Relaxed structures from a DFT study of a free-standing 0.62 nm thick (111) film of Cu (Fm-3m); 3 atomic layers, with 9 O atoms/nm² adsorbed in an ordered layer on the top face

They can include metastable forms, forms that only their symmetry keeps from distorting, and reference structures, such as a clean host or a free molecule. Many lattices were held, and may come from another functional.

A film (6 Cu and 1 O atoms), relaxed in PBEsol:
7
Lattice="3.7926 2.1896 0 -1.2642 2.1896 0 0 0 19.1" pbc="T T F"
Cu 0.118 1.465 7.551
Cu 1.393 3.66 7.558
Cu 0.127 2.927 9.557
Cu 2.663 2.931 9.619
Cu 1.407 2.206 11.58
Cu -1.229 2.144 11.761
O 0.189 1.503 12.781

A film (6 Cu and 1 O atoms), relaxed in r2SCAN:
7
Lattice="3.7926 2.1896 0 -1.2642 2.1896 0 0 0 19.1" pbc="T T F"
Cu 0.061 1.412 7.511
Cu 1.313 3.594 7.506
Cu 2.601 2.878 9.514
Cu 0.083 2.884 9.593
Cu -1.177 2.157 11.548
Cu 1.232 2.088 11.778
O 1.401 3.645 12.763

A film (6 Cu and 1 O atoms, net moment 0.8 μB), relaxed in r2SCAN:
7
Lattice="3.7926 2.1896 0 -1.2642 2.1896 0 0 0 19.1" pbc="T T F"
Cu 0.062 1.412 7.518
Cu 1.313 3.594 7.52
Cu 2.6 2.877 9.53
Cu 0.076 2.88 9.587
Cu -1.172 2.159 11.567
Cu 1.24 2.092 11.734
O 1.396 3.642 12.757

A film (6 Cu and 1 O atoms), relaxed in PBEsol:
7
Lattice="3.7926 2.1896 0 -1.2642 2.1896 0 0 0 19.1" pbc="T T F"
Cu -0.163 1.37 7.595
Cu 2.358 1.366 7.552
Cu 1.118 0.65 9.613
Cu 2.355 2.823 9.596
Cu 3.584 2.073 11.605
Cu 1.166 2.137 11.812
O 0.994 0.578 12.824

A film (6 Cu and 1 O atoms), relaxed in r2SCAN:
7
Lattice="3.7926 2.1896 0 -1.2642 2.1896 0 0 0 19.1" pbc="T T F"
Cu 2.348 1.36 7.531
Cu -0.173 1.364 7.577
Cu 1.12 0.651 9.606
Cu 2.351 2.821 9.587
Cu 3.589 2.076 11.598
Cu 1.185 2.148 11.865
O 0.992 0.577 12.833

A film (6 Cu and 1 O atoms, net moment 0.8 μB), relaxed in r2SCAN:
7
Lattice="3.7926 2.1896 0 -1.2642 2.1896 0 0 0 19.1" pbc="T T F"
Cu 2.345 1.358 7.548
Cu -0.18 1.36 7.585
Cu 1.114 0.647 9.609
Cu 2.349 2.82 9.6
Cu 3.592 2.078 11.622
Cu 1.18 2.145 11.805
O 1.011 0.588 12.827
